Relaxed structures: Sr3SiO

In Sr3SiO, a fraction x of the O atoms was replaced by S. Every composition used one cell of 10 atoms with 2 of these sites, and the atoms and the lattice relaxed.

Sr3SiO (Imma), relaxed in r2SCAN (VASP):
{"group": "Imma", "cell": {"a": 7.116, "b": 10.092, "c": 7.157}, "sites": [["O", "4a", 0, 0, 0], ["Si", "4e", 0, 0.25, 0.5047], ["Sr", "4e", 0, 0.25, 0.0621], ["Sr", "8g", 0.25, 0.0323, 0.75]]}

Sr3SiO (Imma), relaxed in MS1 (VASP):
{"group": "Imma", "cell": {"a": 7.148, "b": 10.147, "c": 7.186}, "sites": [["O", "4a", 0, 0, 0], ["Si", "4e", 0, 0.25, 0.4944], ["Sr", "4e", 0, 0.25, 0.9337], ["Sr", "8g", 0.25, 0.0347, 0.25]]}

Sr3SiO (Imma), relaxed in B1WC (VASP):
{"group": "Imma", "cell": {"a": 7.041, "b": 9.968, "c": 7.085}, "sites": [["O", "4a", 0, 0, 0], ["Si", "4e", 0, 0.25, 0.5046], ["Sr", "4e", 0, 0.25, 0.0614], ["Sr", "8g", 0.25, 0.032, 0.75]]}

Sr3SiO (Imma), relaxed in vdW-DF (SIESTA):
{"group": "Imma", "cell": {"a": 7.228, "b": 10.255, "c": 7.273}, "sites": [["O", "4a", 0, 0, 0], ["Si", "4e", 0, 0.25, 0.4945], ["Sr", "4e", 0, 0.25, 0.9343], ["Sr", "8g", 0.25, 0.0343, 0.25]]}

Sr6Si2SO (C2/m), unstable to distortion according to a learned potential, relaxed in r2SCAN (VASP):
{"group": "C2/m", "cell": {"a": 12.872, "b": 7.408, "c": 7.47, "beta": 123.49}, "sites": [["O", "2d", 0, 0.5, 0.5], ["S", "2a", 0, 0, 0], ["Si", "4i", 0.2443, 0, 0.726], ["Sr", "4i", 0.2381, 0.5, 0.8423], ["Sr", "8j", 0.0584, 0.2603, 0.3243]]}

Sr6Si2SO (C2/m), unstable to distortion according to a learned potential, relaxed in MS1 (VASP):
{"group": "C2/m", "cell": {"a": 12.934, "b": 7.438, "c": 7.484, "beta": 123.15}, "sites": [["O", "2d", 0, 0.5, 0.5], ["S", "2a", 0, 0, 0], ["Si", "4i", 0.244, 0, 0.7242], ["Sr", "4i", 0.2389, 0.5, 0.8455], ["Sr", "8j", 0.0599, 0.2603, 0.326]]}

Sr6Si2SO (C2/m), unstable to distortion according to a learned potential, relaxed in B1WC (VASP):
{"group": "C2/m", "cell": {"a": 12.717, "b": 7.328, "c": 7.39, "beta": 123.65}, "sites": [["O", "2d", 0, 0.5, 0.5], ["S", "2a", 0, 0, 0], ["Si", "4i", 0.2447, 0, 0.7274], ["Sr", "4i", 0.2378, 0.5, 0.8402], ["Sr", "8j", 0.0573, 0.2604, 0.323]]}

Sr6Si2SO (C2/m), unstable to distortion according to a learned potential, relaxed in vdW-DF (SIESTA):
{"group": "C2/m", "cell": {"a": 13.076, "b": 7.526, "c": 7.59, "beta": 123.52}, "sites": [["O", "2d", 0, 0.5, 0.5], ["S", "2a", 0, 0, 0], ["Si", "4i", 0.245, 0, 0.7259], ["Sr", "4i", 0.2378, 0.5, 0.845], ["Sr", "8j", 0.0598, 0.26, 0.3263]]}

Sr3SiS (Imma), unstable to distortion according to a learned potential, relaxed in r2SCAN (VASP):
{"group": "Imma", "cell": {"a": 7.796, "b": 11.444, "c": 7.687}, "sites": [["S", "4a", 0, 0, 0], ["Si", "4e", 0, 0.25, 0.4668], ["Sr", "4e", 0, 0.25, 0.8684], ["Sr", "8g", 0.25, 0.0779, 0.25]]}

Sr3SiS (Imma), unstable to distortion according to a learned potential, relaxed in vdW-DF (SIESTA):
{"group": "Imma", "cell": {"a": 7.893, "b": 11.654, "c": 7.803}, "sites": [["S", "4a", 0, 0, 0], ["Si", "4e", 0, 0.25, 0.4657], ["Sr", "4e", 0, 0.25, 0.8652], ["Sr", "8g", 0.25, 0.0798, 0.25]]}
